Relaxed structures from a DFT study of Na on In's site in InP (F-43m)

They can include metastable forms and reference structures, such as a clean host or a free molecule. Learned potentials proposed many of the starting structures, and made any amorphous part.

The perfect supercell (256 In and 256 P atoms), relaxed in r2SCAN:
512
Lattice="0 0 23.6271 23.6271 0 0 0 23.6271 0" pbc="T T T"
In 0 0 0
In 5.906 0 0
In 11.813 0 0
In 17.72 0 0
In 2.953 2.954 0
In 8.86 2.953 0
In 14.766 2.954 0
In 20.673 2.954 0
In 0 5.907 0
In 5.906 5.907 0
In 11.813 5.907 0
In 17.72 5.907 0
In 2.953 8.86 0
In 8.86 8.86 0
In 14.767 8.861 0
In 20.673 8.86 0
In 0 11.814 0
In 5.906 11.814 0
In 11.813 11.814 0
In 17.72 11.814 0
In 2.953 14.767 0
In 8.86 14.767 0
In 14.767 14.767 0
In 20.673 14.767 0
In 0 17.721 0
In 5.906 17.721 0
In 11.813 17.721 0
In 17.72 17.72 0
In 2.953 20.674 0
In 8.86 20.674 0
In 14.766 20.674 0
In 20.673 20.674 0
P 4.43 1.477 1.477
P 10.337 1.477 1.476
P 16.243 1.477 1.476
P 22.15 1.477 1.477
P 1.476 4.43 1.477
P 7.383 4.43 1.476
P 13.29 4.43 1.476
P 19.196 4.43 1.476
P 4.43 7.384 1.477
P 10.336 7.384 1.476
P 16.243 7.384 1.476
P 22.15 7.384 1.476
P 1.476 10.337 1.477
P 7.383 10.337 1.477
P 13.29 10.337 1.476
P 19.197 10.337 1.476
P 4.43 13.291 1.477
P 10.336 13.29 1.477
P 16.243 13.291 1.477
P 22.15 13.291 1.477
P 1.476 16.244 1.477
P 7.383 16.244 1.477
P 13.29 16.244 1.477
P 19.197 16.244 1.477
P 4.43 19.197 1.477
P 10.336 19.197 1.477
P 16.243 19.197 1.476
P 22.15 19.197 1.477
P 1.476 22.151 1.477
P 7.383 22.151 1.477
P 13.29 22.15 1.477
P 19.197 22.151 1.476
In 2.953 0 2.953
In 8.86 0 2.953
In 14.767 0 2.953
In 20.673 0 2.953
In 0 2.954 2.953
In 5.907 2.954 2.953
In 11.813 2.954 2.953
In 17.72 2.954 2.953
In 2.953 5.907 2.953
In 8.86 5.907 2.953
In 14.767 5.907 2.953
In 20.673 5.907 2.953
In 0 8.86 2.953
In 5.906 8.86 2.953
In 11.813 8.86 2.953
In 17.72 8.86 2.953
In 2.953 11.814 2.953
In 8.86 11.814 2.953
In 14.767 11.814 2.953
In 20.673 11.814 2.953
In 0 14.767 2.953
In 5.906 14.767 2.953
In 11.813 14.767 2.953
In 17.72 14.767 2.953
In 2.953 17.721 2.953
In 8.86 17.72 2.953
In 14.767 17.72 2.953
In 20.673 17.721 2.953
In 0 20.674 2.953
In 5.907 20.674 2.953
In 11.813 20.674 2.953
In 17.72 20.674 2.953
P 1.476 1.477 4.43
P 7.383 1.477 4.43
P 13.29 1.477 4.43
P 19.197 1.477 4.43
P 4.43 4.43 4.43
P 10.337 4.43 4.43
P 16.243 4.43 4.43
P 22.15 4.43 4.43
P 1.476 7.384 4.43
P 7.383 7.384 4.43
P 13.29 7.384 4.43
P 19.197 7.384 4.43
P 4.43 10.337 4.43
P 10.337 10.337 4.43
P 16.243 10.337 4.43
P 22.15 10.337 4.43
P 1.476 13.291 4.43
P 7.383 13.291 4.43
P 13.29 13.29 4.43
P 19.197 13.29 4.43
P 4.43 16.244 4.43
P 10.337 16.244 4.43
P 16.243 16.244 4.43
P 22.15 16.244 4.43
P 1.476 19.197 4.43
P 7.383 19.197 4.43
P 13.29 19.197 4.43
P 19.197 19.197 4.43
P 4.43 22.151 4.43
P 10.337 22.151 4.43
P 16.243 22.151 4.43
P 22.15 22.151 4.43
In 0 0 5.907
In 5.907 0 5.907
In 11.813 0 5.907
In 17.72 0 5.907
In 2.953 2.954 5.907
In 8.86 2.954 5.907
In 14.767 2.954 5.907
In 20.673 2.954 5.906
In 0 5.907 5.907
In 5.906 5.907 5.907
In 11.813 5.907 5.907
In 17.72 5.907 5.907
In 2.953 8.86 5.907
In 8.86 8.86 5.907
In 14.767 8.86 5.906
In 20.673 8.86 5.907
In 0 11.814 5.907
In 5.906 11.814 5.907
In 11.813 11.814 5.907
In 17.72 11.814 5.907
In 2.953 14.767 5.907
In 8.86 14.767 5.907
In 14.767 14.767 5.907
In 20.673 14.767 5.907
In 0 17.721 5.907
In 5.907 17.721 5.907
In 11.813 17.72 5.907
In 17.72 17.72 5.907
In 2.953 20.674 5.907
In 8.86 20.674 5.907
In 14.767 20.674 5.907
In 20.673 20.674 5.907
P 4.43 1.477 7.383
P 10.337 1.477 7.383
P 16.243 1.477 7.383
P 22.15 1.477 7.383
P 1.476 4.43 7.383
P 7.383 4.43 7.383
P 13.29 4.43 7.383
P 19.197 4.43 7.383
P 4.43 7.384 7.383
P 10.337 7.384 7.383
P 16.243 7.384 7.383
P 22.15 7.384 7.383
P 1.476 10.337 7.383
P 7.383 10.337 7.383
P 13.29 10.337 7.383
P 19.197 10.337 7.383
P 4.43 13.29 7.383
P 10.337 13.29 7.383
P 16.243 13.29 7.383
P 22.15 13.29 7.383
P 1.476 16.244 7.383
P 7.383 16.244 7.383
P 13.29 16.244 7.383
P 19.197 16.244 7.383
P 4.43 19.197 7.383
P 10.337 19.197 7.383
P 16.243 19.197 7.383
P 22.15 19.197 7.383
P 1.476 22.151 7.383
P 7.383 22.151 7.383
P 13.29 22.151 7.383
P 19.197 22.151 7.383
In 2.953 0 8.86
In 8.86 0 8.86
In 14.767 0 8.86
In 20.673 0 8.86
In 0 2.954 8.86
In 5.906 2.954 8.86
In 11.813 2.954 8.86
In 17.72 2.954 8.86
In 2.953 5.907 8.86
In 8.86 5.907 8.86
In 14.767 5.907 8.86
In 20.673 5.907 8.86
In 0 8.86 8.86
In 5.907 8.86 8.86
In 11.813 8.86 8.86
In 17.72 8.86 8.86
In 2.953 11.814 8.86
In 8.86 11.814 8.86
In 14.767 11.814 8.86
In 20.673 11.814 8.86
In 0 14.767 8.86
In 5.907 14.767 8.86
In 11.813 14.767 8.86
In 17.72 14.767 8.86
In 2.953 17.72 8.86
In 8.86 17.721 8.86
In 14.767 17.72 8.86
In 20.673 17.72 8.86
In 0 20.674 8.86
In 5.907 20.674 8.86
In 11.813 20.674 8.86
In 17.72 20.674 8.86
P 1.476 1.477 10.337
P 7.383 1.477 10.337
P 13.29 1.477 10.337
P 19.197 1.477 10.337
P 4.43 4.43 10.337
P 10.337 4.43 10.337
P 16.243 4.43 10.337
P 22.15 4.43 10.337
P 1.476 7.384 10.337
P 7.383 7.384 10.337
P 13.29 7.384 10.337
P 19.197 7.384 10.337
P 4.43 10.337 10.337
P 10.337 10.337 10.337
P 16.243 10.337 10.337
P 22.15 10.337 10.337
P 1.477 13.29 10.337
P 7.383 13.29 10.337
P 13.29 13.29 10.337
P 19.197 13.29 10.337
P 4.43 16.244 10.337
P 10.337 16.244 10.337
P 16.243 16.244 10.337
P 22.15 16.244 10.337
P 1.477 19.197 10.337
P 7.383 19.197 10.337
P 13.29 19.197 10.337
P 19.197 19.197 10.337
P 4.43 22.151 10.337
P 10.337 22.151 10.337
P 16.243 22.151 10.337
P 22.15 22.151 10.337
In 0 0 11.813
In 5.907 0 11.813
In 11.813 0 11.813
In 17.72 0 11.813
In 2.953 2.954 11.813
In 8.86 2.954 11.813
In 14.767 2.954 11.813
In 20.673 2.954 11.813
In 0 5.907 11.813
In 5.906 5.907 11.813
In 11.813 5.907 11.813
In 17.72 5.907 11.813
In 2.953 8.86 11.813
In 8.86 8.86 11.813
In 14.767 8.86 11.813
In 20.673 8.86 11.813
In 0 11.814 11.813
In 5.906 11.814 11.813
In 11.813 11.814 11.813
In 17.72 11.814 11.814
In 2.953 14.767 11.813
In 8.86 14.767 11.813
In 14.767 14.767 11.813
In 20.673 14.767 11.814
In 0 17.72 11.813
In 5.907 17.72 11.814
In 11.813 17.721 11.813
In 17.72 17.721 11.813
In 2.953 20.674 11.813
In 8.86 20.674 11.813
In 14.767 20.674 11.813
In 20.673 20.674 11.813
P 4.43 1.477 13.29
P 10.337 1.477 13.29
P 16.243 1.477 13.29
P 22.15 1.477 13.29
P 1.476 4.43 13.29
P 7.383 4.43 13.29
P 13.29 4.43 13.29
P 19.197 4.43 13.29
P 4.43 7.384 13.29
P 10.337 7.384 13.29
P 16.243 7.384 13.29
P 22.15 7.384 13.29
P 1.477 10.337 13.29
P 7.383 10.337 13.29
P 13.29 10.337 13.29
P 19.197 10.337 13.29
P 4.43 13.29 13.29
P 10.337 13.29 13.29
P 16.243 13.291 13.29
P 22.15 13.29 13.29
P 1.476 16.244 13.29
P 7.383 16.244 13.29
P 13.29 16.244 13.29
P 19.197 16.244 13.29
P 4.43 19.197 13.29
P 10.337 19.197 13.29
P 16.243 19.197 13.29
P 22.15 19.197 13.29
P 1.476 22.151 13.29
P 7.383 22.151 13.29
P 13.29 22.151 13.29
P 19.197 22.151 13.29
In 2.953 0 14.767
In 8.86 0 14.767
In 14.767 0 14.767
In 20.674 0 14.767
In 0 2.954 14.767
In 5.906 2.954 14.767
In 11.813 2.954 14.767
In 17.72 2.954 14.767
In 2.953 5.907 14.767
In 8.86 5.907 14.767
In 14.767 5.907 14.767
In 20.673 5.907 14.767
In 0 8.86 14.767
In 5.906 8.86 14.767
In 11.813 8.86 14.767
In 17.72 8.86 14.767
In 2.953 11.814 14.767
In 8.86 11.814 14.767
In 14.766 11.814 14.767
In 20.673 11.814 14.767
In 0 14.767 14.767
In 5.906 14.767 14.767
In 11.813 14.767 14.767
In 17.72 14.767 14.767
In 2.953 17.72 14.767
In 8.86 17.72 14.767
In 14.767 17.721 14.767
In 20.673 17.721 14.767
In 0 20.674 14.767
In 5.907 20.674 14.767
In 11.813 20.674 14.767
In 17.72 20.674 14.767
P 1.476 1.477 16.243
P 7.383 1.477 16.243
P 13.29 1.477 16.243
P 19.197 1.477 16.243
P 4.43 4.43 16.243
P 10.337 4.43 16.243
P 16.243 4.43 16.243
P 22.15 4.43 16.243
P 1.476 7.384 16.243
P 7.383 7.384 16.243
P 13.29 7.384 16.243
P 19.197 7.384 16.243
P 4.43 10.337 16.243
P 10.337 10.337 16.244
P 16.243 10.337 16.243
P 22.15 10.337 16.243
P 1.476 13.29 16.243
P 7.383 13.29 16.243
P 13.29 13.29 16.244
P 19.197 13.29 16.243
P 4.43 16.244 16.243
P 10.337 16.244 16.244
P 16.243 16.244 16.243
P 22.15 16.244 16.243
P 1.476 19.197 16.243
P 7.383 19.197 16.243
P 13.29 19.197 16.243
P 19.197 19.197 16.243
P 4.43 22.151 16.243
P 10.337 22.151 16.243
P 16.243 22.151 16.244
P 22.15 22.151 16.243
In 0 0 17.72
In 5.906 0 17.72
In 11.813 0 17.72
In 17.72 0 17.72
In 2.953 2.954 17.72
In 8.86 2.954 17.72
In 14.767 2.954 17.72
In 20.673 2.954 17.72
In 0 5.907 17.72
In 5.906 5.907 17.72
In 11.813 5.907 17.72
In 17.72 5.907 17.72
In 2.953 8.86 17.72
In 8.86 8.86 17.72
In 14.766 8.86 17.72
In 20.673 8.86 17.72
In 0 11.814 17.72
In 5.907 11.814 17.72
In 11.813 11.814 17.72
In 17.72 11.814 17.72
In 2.953 14.767 17.72
In 8.86 14.767 17.72
In 14.766 14.767 17.72
In 20.673 14.767 17.72
In 0 17.721 17.72
In 5.906 17.721 17.72
In 11.813 17.721 17.72
In 17.72 17.721 17.72
In 2.953 20.674 17.72
In 8.86 20.674 17.72
In 14.767 20.674 17.72
In 20.673 20.674 17.72
P 4.43 1.477 19.197
P 10.336 1.477 19.197
P 16.243 1.477 19.197
P 22.15 1.477 19.197
P 1.476 4.43 19.197
P 7.383 4.43 19.197
P 13.29 4.43 19.197
P 19.197 4.43 19.197
P 4.43 7.384 19.197
P 10.337 7.384 19.197
P 16.243 7.384 19.197
P 22.15 7.384 19.197
P 1.476 10.337 19.197
P 7.383 10.337 19.197
P 13.29 10.337 19.197
P 19.197 10.337 19.197
P 4.43 13.291 19.197
P 10.336 13.291 19.197
P 16.243 13.291 19.197
P 22.15 13.29 19.197
P 1.476 16.244 19.197
P 7.383 16.244 19.197
P 13.29 16.244 19.197
P 19.197 16.244 19.197
P 4.43 19.197 19.197
P 10.336 19.197 19.197
P 16.243 19.197 19.197
P 22.15 19.197 19.197
P 1.476 22.151 19.197
P 7.383 22.151 19.197
P 13.29 22.151 19.197
P 19.197 22.151 19.197
In 2.953 0 20.674
In 8.86 0 20.673
In 14.767 0 20.673
In 20.673 0 20.674
In 0 2.954 20.674
In 5.906 2.954 20.674
In 11.813 2.953 20.674
In 17.72 2.954 20.674
In 2.953 5.907 20.673
In 8.86 5.907 20.674
In 14.766 5.907 20.673
In 20.673 5.907 20.674
In 0 8.86 20.674
In 5.906 8.86 20.674
In 11.813 8.86 20.674
In 17.72 8.86 20.673
In 2.953 11.814 20.673
In 8.86 11.814 20.674
In 14.766 11.814 20.674
In 20.673 11.814 20.674
In 0 14.767 20.674
In 5.906 14.767 20.674
In 11.813 14.767 20.674
In 17.72 14.767 20.674
In 2.953 17.721 20.674
In 8.86 17.721 20.674
In 14.767 17.721 20.674
In 20.673 17.72 20.674
In 0 20.674 20.674
In 5.906 20.674 20.673
In 11.813 20.674 20.674
In 17.72 20.674 20.674
P 1.476 1.477 22.15
P 7.383 1.477 22.15
P 13.29 1.477 22.15
P 19.197 1.477 22.15
P 4.43 4.43 22.15
P 10.336 4.43 22.15
P 16.243 4.43 22.15
P 22.15 4.43 22.15
P 1.476 7.384 22.15
P 7.383 7.384 22.15
P 13.29 7.384 22.15
P 19.197 7.384 22.15
P 4.43 10.337 22.15
P 10.336 10.337 22.15
P 16.243 10.337 22.15
P 22.15 10.337 22.15
P 1.476 13.29 22.15
P 7.383 13.291 22.15
P 13.29 13.291 22.15
P 19.197 13.291 22.15
P 4.43 16.244 22.15
P 10.336 16.244 22.15
P 16.243 16.244 22.15
P 22.15 16.244 22.15
P 1.476 19.197 22.15
P 7.383 19.197 22.15
P 13.29 19.197 22.15
P 19.197 19.197 22.15
P 4.43 22.151 22.15
P 10.336 22.151 22.15
P 16.243 22.151 22.15
P 22.15 22.151 22.15

A periodic cell (255 In, 1 Na and 256 P atoms, charge -1, net moment 1 μB), relaxed in r2SCAN:
512
Lattice="0 0 23.6271 23.6271 0 0 0 23.6271 0" pbc="T T T"
In 5.884 0.001 0.001
In 11.811 0 -0.001
In 17.734 0 0
In 0 5.892 -0.001
In 11.812 5.906 -0.002
In 8.867 8.868 0
In 0 11.816 -0.001
In 5.905 11.815 0
In 11.813 11.814 -0.001
In 17.721 11.815 -0.002
In 2.95 14.776 0.002
In 8.862 14.765 -0.001
In 14.759 14.76 0
In -0.001 17.744 0.001
In 5.909 17.718 0.004
In 11.812 17.722 0
In 17.705 17.702 -0.002
In 2.926 20.702 0.049
In 8.851 20.676 0.002
Na 23.513 0.109 0.113
P 4.416 1.479 1.478
P 10.334 1.476 1.476
P 16.244 1.474 1.473
P 1.502 4.428 1.461
P 7.385 4.431 1.479
P 13.29 4.429 1.475
P 19.172 4.455 1.476
P 4.437 7.389 1.476
P 10.338 7.384 1.477
P 16.235 7.392 1.478
P 22.154 7.383 1.473
P 1.478 10.337 1.475
P 7.385 10.34 1.476
P 13.288 10.339 1.478
P 19.198 10.337 1.474
P 4.43 13.293 1.476
P 10.338 13.289 1.477
P 16.243 13.289 1.477
P 22.151 13.294 1.476
P 7.389 16.238 1.477
P 13.287 16.241 1.476
P 19.196 16.243 1.48
P 1.475 16.252 1.477
P 4.44 19.187 1.476
P 10.335 19.197 1.476
P 16.238 19.19 1.477
P 22.148 19.212 1.479
P 1.487 22.14 1.518
P 13.29 22.149 1.475
P 19.197 22.126 1.463
P 7.376 22.152 1.477
P 21.932 1.693 1.695
In 5.897 2.942 2.942
In 17.718 2.95 2.949
In 2.959 5.904 2.946
In 20.678 5.908 2.948
In 20.685 17.731 2.942
In 0.062 20.665 2.943
In 17.722 20.668 2.947
In 2.964 23.564 2.943
In 8.853 -0.002 2.951
In 0.052 2.993 2.993
In 11.811 2.951 2.951
In 8.86 5.905 2.953
In 14.765 5.905 2.951
In 0.003 8.858 2.952
In 5.908 8.863 2.953
In 11.814 8.859 2.953
In 17.722 8.862 2.951
In 2.953 11.815 2.952
In 8.861 11.814 2.954
In 14.768 11.813 2.953
In 20.676 11.816 2.95
In 0.002 14.774 2.951
In 5.908 14.766 2.954
In 11.814 14.766 2.954
In 17.722 14.767 2.953
In 2.959 17.725 2.956
In 8.861 17.719 2.954
In 14.764 17.718 2.954
In 5.903 20.668 2.956
In 11.812 20.674 2.952
In 14.768 23.624 2.952
In 20.63 23.578 2.997
P 1.502 1.462 4.429
P 7.385 1.48 4.431
P 13.29 1.475 4.429
P 4.434 4.43 4.429
P 10.339 4.431 4.43
P 16.243 4.43 4.429
P 1.483 7.385 4.429
P 7.385 7.384 4.43
P 13.291 7.383 4.43
P 19.198 7.383 4.429
P 4.432 10.34 4.43
P 10.338 10.336 4.43
P 16.244 10.336 4.43
P 22.152 10.337 4.428
P 1.477 13.292 4.429
P 7.386 13.289 4.431
P 13.291 13.288 4.43
P 19.196 13.288 4.43
P 4.434 16.239 4.433
P 10.338 16.241 4.431
P 16.243 16.242 4.43
P 22.147 16.243 4.431
P 7.389 19.193 4.433
P 13.286 19.195 4.431
P 19.197 19.193 4.429
P 16.241 22.144 4.43
P 22.163 22.126 4.429
P 10.336 22.15 4.429
P 19.168 1.477 4.458
P 22.151 4.455 4.455
P 1.48 19.166 4.461
P 4.463 22.147 4.462
In 0 0 5.893
In 5.926 -0.002 5.922
In 11.812 -0.001 5.906
In 2.96 2.947 5.905
In 20.677 2.95 5.909
In 8.86 2.953 5.905
In 14.765 2.951 5.905
In 0.012 5.924 5.924
In 5.907 5.905 5.904
In 11.814 5.907 5.906
In 17.722 5.905 5.905
In 2.957 8.862 5.906
In 8.861 8.859 5.906
In 14.768 8.859 5.905
In 20.676 8.862 5.904
In 0.001 11.815 5.905
In 5.909 11.814 5.908
In 11.814 11.813 5.906
In 17.721 11.813 5.906
In 2.955 14.766 5.907
In 8.861 14.766 5.908
In 14.768 14.766 5.906
In 20.674 14.767 5.904
In 0.001 17.702 5.922
In 5.908 17.719 5.908
In 11.813 17.718 5.908
In 17.722 17.72 5.904
In 2.96 20.667 5.903
In 8.862 20.671 5.908
In 14.764 20.67 5.907
In 20.679 20.668 5.905
In 17.7 23.615 5.926
P 4.437 1.477 7.389
P 10.338 1.477 7.384
P 16.233 1.478 7.394
P 22.153 1.474 7.383
P 1.484 4.43 7.386
P 7.385 4.431 7.384
P 13.291 4.431 7.383
P 19.197 4.43 7.384
P 4.432 7.384 7.384
P 10.338 7.384 7.383
P 16.245 7.382 7.382
P 22.149 7.393 7.392
P 1.478 10.338 7.383
P 7.386 10.337 7.384
P 13.292 10.336 7.383
P 19.197 10.336 7.382
P 4.433 13.289 7.385
P 10.338 13.289 7.384
P 16.244 13.289 7.383
P 22.15 13.289 7.384
P 1.48 16.229 7.397
P 7.385 16.242 7.386
P 13.291 16.241 7.384
P 19.197 16.242 7.384
P 4.434 19.193 7.39
P 10.338 19.194 7.386
P 16.243 19.195 7.384
P 22.15 19.19 7.389
P 1.478 22.149 7.378
P 7.398 22.147 7.398
P 13.288 22.149 7.384
P 19.197 22.144 7.386
In 8.867 0 8.868
In 0.003 2.952 8.858
In 5.909 2.954 8.863
In 11.814 2.953 8.859
In 17.722 2.951 8.862
In 2.957 5.907 8.862
In 8.861 5.907 8.859
In 14.768 5.906 8.859
In 20.676 5.905 8.862
In 0.004 8.866 8.866
In 5.908 8.86 8.86
In 11.814 8.86 8.859
In 17.721 8.859 8.859
In 2.955 11.814 8.861
In 8.861 11.813 8.86
In 14.767 11.813 8.859
In 20.674 11.813 8.858
In 0 14.76 8.867
In 5.907 14.767 8.862
In 11.814 14.766 8.86
In 17.721 14.766 8.859
In 2.955 17.718 8.863
In 8.86 17.72 8.862
In 14.767 17.719 8.86
In 20.673 17.718 8.863
In 0.003 20.674 8.856
In 5.909 20.672 8.863
In 11.813 20.671 8.861
In 17.72 20.67 8.862
In 2.953 23.624 8.856
In 14.76 23.623 8.867
In 20.674 23.624 8.858
P 1.478 1.475 10.337
P 7.386 1.477 10.34
P 13.288 1.478 10.339
P 19.198 1.475 10.337
P 4.432 4.431 10.34
P 10.338 4.431 10.336
P 16.244 4.431 10.336
P 22.152 4.429 10.337
P 1.478 7.384 10.338
P 7.386 7.384 10.336
P 13.291 7.383 10.335
P 19.197 7.383 10.335
P 4.432 10.337 10.337
P 10.338 10.337 10.336
P 16.244 10.336 10.335
P 22.149 10.339 10.338
P 1.48 13.287 10.341
P 7.385 13.29 10.338
P 13.29 13.289 10.336
P 19.196 13.288 10.335
P 4.432 16.242 10.34
P 10.337 16.242 10.338
P 16.243 16.241 10.336
P 22.15 16.241 10.339
P 1.477 19.197 10.337
P 7.385 19.195 10.341
P 13.29 19.194 10.337
P 19.196 19.195 10.34
P 4.43 22.15 10.337
P 10.34 22.147 10.341
P 16.243 22.149 10.338
P 22.152 22.149 10.337
In 0 0 11.816
In 5.905 0 11.815
In 11.812 0 11.814
In 17.721 -0.001 11.815
In 2.954 2.952 11.815
In 8.861 2.954 11.814
In 14.768 2.954 11.813
In 20.676 2.951 11.815
In 0.001 5.906 11.815
In 5.909 5.908 11.814
In 11.814 5.907 11.812
In 17.721 5.907 11.813
In 2.955 8.861 11.814
In 8.861 8.861 11.813
In 14.767 8.86 11.812
In 20.674 8.859 11.813
In 0.001 11.814 11.814
In 5.907 11.815 11.815
In 11.813 11.814 11.813
In 17.72 11.813 11.812
In 2.954 14.768 11.816
In 8.859 14.768 11.815
In 14.766 14.766 11.813
In 20.673 14.766 11.813
In 0 17.722 11.815
In 5.906 17.721 11.817
In 11.812 17.72 11.814
In 17.719 17.718 11.814
In 2.952 20.675 11.816
In 8.858 20.673 11.817
In 14.765 20.671 11.814
In 20.675 20.674 11.815
P 4.43 1.476 13.292
P 10.338 1.478 13.288
P 16.242 1.477 13.289
P 22.151 1.476 13.293
P 1.477 4.43 13.291
P 7.386 4.432 13.288
P 13.291 4.431 13.288
P 19.196 4.431 13.287
P 4.433 7.386 13.289
P 10.338 7.385 13.288
P 16.243 7.384 13.288
P 22.15 7.384 13.289
P 1.479 10.342 13.287
P 7.385 10.338 13.29
P 13.29 10.337 13.288
P 19.196 10.336 13.288
P 4.432 13.292 13.291
P 10.337 13.29 13.29
P 16.243 13.289 13.288
P 22.149 13.289 13.288
P 1.477 16.245 13.292
P 7.383 16.244 13.292
P 13.289 16.242 13.289
P 19.195 16.241 13.288
P 4.429 19.197 13.292
P 10.335 19.195 13.291
P 16.241 19.194 13.288
P 22.151 19.197 13.292
P 7.382 22.149 13.292
P 13.285 22.147 13.287
P 1.476 22.151 13.293
P 19.197 22.15 13.291
In 2.95 0.002 14.775
In 8.862 0 14.764
In 14.759 0 14.759
In 20.675 -0.002 14.774
In 0.002 2.951 14.774
In 5.909 2.954 14.766
In 11.813 2.954 14.765
In 17.722 2.953 14.766
In 2.956 5.908 14.765
In 8.86 5.908 14.766
In 14.768 5.907 14.766
In 20.674 5.905 14.767
In 0 8.868 14.76
In 5.907 8.862 14.767
In 11.813 8.861 14.766
In 17.721 8.859 14.766
In 2.954 11.817 14.768
In 8.859 11.816 14.768
In 14.766 11.813 14.766
In 20.673 11.814 14.766
In 0 14.765 14.765
In 5.904 14.771 14.77
In 11.812 14.768 14.767
In 17.719 14.766 14.766
In 2.95 17.726 14.772
In 8.856 17.722 14.77
In 14.765 17.72 14.767
In 20.672 17.719 14.766
In -0.002 20.676 14.775
In 5.901 20.677 14.772
In 11.81 20.673 14.768
In 17.719 20.671 14.765
P 7.39 1.478 16.237
P 13.287 1.477 16.241
P 19.195 1.48 16.242
P 4.434 4.433 16.238
P 10.338 4.432 16.24
P 16.243 4.431 16.241
P 22.147 4.431 16.242
P 1.48 7.398 16.229
P 7.385 7.386 16.241
P 13.29 7.384 16.241
P 19.197 7.384 16.242
P 4.432 10.341 16.242
P 10.337 10.338 16.242
P 16.243 10.337 16.241
P 22.15 10.34 16.241
P 1.477 13.292 16.245
P 7.383 13.293 16.243
P 13.289 13.29 16.242
P 19.195 13.289 16.241
P 4.429 16.247 16.246
P 10.334 16.244 16.243
P 16.241 16.242 16.241
P 22.149 16.238 16.237
P 1.477 19.201 16.249
P 7.38 19.198 16.246
P 13.286 19.195 16.242
P 19.193 19.193 16.238
P 4.427 22.15 16.249
P 10.335 22.149 16.245
P 16.229 22.147 16.229
P 1.475 1.477 16.251
P 22.15 22.152 16.25
In -0.001 0.001 17.743
In 5.91 0.005 17.717
In 11.812 0 17.721
In 17.704 -0.002 17.701
In 20.685 2.942 17.73
In 2.959 2.956 17.724
In 8.861 2.954 17.718
In 14.763 2.954 17.718
In 0.002 5.922 17.702
In 5.908 5.908 17.719
In 11.812 5.908 17.718
In 17.722 5.905 17.72
In 2.955 8.863 17.718
In 8.86 8.862 17.719
In 14.767 8.86 17.718
In 20.673 8.863 17.718
In 0 11.815 17.722
In 5.906 11.817 17.721
In 11.812 11.815 17.72
In 17.719 11.814 17.718
In 2.95 14.773 17.726
In 8.856 14.771 17.722
In 14.765 14.767 17.719
In 20.673 14.766 17.718
In 5.899 17.728 17.728
In 11.81 17.721 17.721
In 17.719 17.719 17.719
In 23.623 17.718 17.717
In 2.938 20.689 17.741
In 8.854 20.677 17.725
In 14.763 20.672 17.718
In 20.67 20.668 17.724
P 4.441 1.476 19.185
P 10.334 1.476 19.197
P 16.238 1.477 19.189
P 22.148 1.479 19.211
P 7.388 4.433 19.193
P 13.286 4.431 19.194
P 19.197 4.43 19.193
P 1.48 4.461 19.165
P 4.434 7.391 19.192
P 10.338 7.386 19.194
P 16.243 7.384 19.194
P 22.15 7.389 19.19
P 1.477 10.338 19.197
P 7.385 10.341 19.195
P 13.29 10.337 19.194
P 19.196 10.34 19.194
P 4.429 13.292 19.197
P 10.335 13.292 19.195
P 16.241 13.289 19.194
P 22.151 13.293 19.197
P 1.477 16.25 19.2
P 7.38 16.247 19.198
P 13.286 16.242 19.195
P 19.194 16.239 19.193
P 4.424 19.203 19.202
P 10.335 19.197 19.197
P 16.236 19.193 19.192
P 22.151 19.187 19.186
P 7.378 22.15 19.2
P 13.289 22.15 19.196
P 19.165 22.147 19.164
P 1.472 22.156 19.22
In 8.851 0.002 20.676
In 2.927 0.052 20.7
In 0.065 2.941 20.664
In 17.722 2.947 20.667
In 5.903 2.956 20.667
In 11.811 2.952 20.673
In 2.96 5.903 20.667
In 8.861 5.908 20.671
In 14.765 5.907 20.669
In 20.68 5.904 20.667
In 0.003 8.856 20.674
In 5.908 8.863 20.672
In 11.813 8.861 20.671
In 17.72 8.862 20.67
In 2.952 11.816 20.675
In 8.858 11.817 20.673
In 14.766 11.814 20.671
In 20.675 11.815 20.673
In -0.002 14.776 20.676
In 5.901 14.773 20.676
In 11.81 14.768 20.673
In 17.719 14.766 20.671
In 2.938 17.742 20.689
In 8.854 17.726 20.676
In 14.764 17.718 20.672
In 20.671 17.725 20.668
In 5.886 20.689 20.689
In 11.811 20.675 20.675
In 17.723 20.667 20.667
In 23.578 20.702 20.7
In 14.771 23.624 20.674
In 20.683 23.564 20.662
P 1.485 1.512 22.142
P 13.29 1.475 22.149
P 19.197 1.462 22.125
P 10.335 4.43 22.15
P 16.241 4.43 22.143
P 22.165 4.428 22.125
P 4.462 4.461 22.147
P 1.478 7.378 22.149
P 7.397 7.398 22.147
P 13.288 7.384 22.148
P 19.198 7.385 22.143
P 4.43 10.338 22.15
P 10.34 10.342 22.147
P 16.243 10.338 22.148
P 22.152 10.337 22.149
P 7.382 13.292 22.149
P 13.285 13.287 22.147
P 19.198 13.292 22.15
P 4.426 16.25 22.15
P 10.335 16.245 22.149
P 16.229 16.229 22.147
P 7.378 19.201 22.149
P 13.289 19.197 22.149
P 19.165 19.166 22.147
P 16.249 22.149 22.149
P 22.108 22.14 22.139
P 7.376 1.477 22.151
P 1.476 13.294 22.151
P 22.15 16.252 22.151
P 1.471 19.221 22.156
P 4.407 22.156 22.155
P 10.333 22.151 22.15
In 2.962 2.941 23.562
In 8.853 2.951 23.624
In 14.768 2.952 23.624
In 20.633 2.993 23.574
In 5.925 5.922 23.625
In 17.703 5.924 23.615
In 2.953 8.856 23.624
In 14.761 8.866 23.622
In 20.675 8.858 23.624
In 20.675 14.774 23.624
In 14.771 20.674 23.624
In 20.683 20.664 23.565
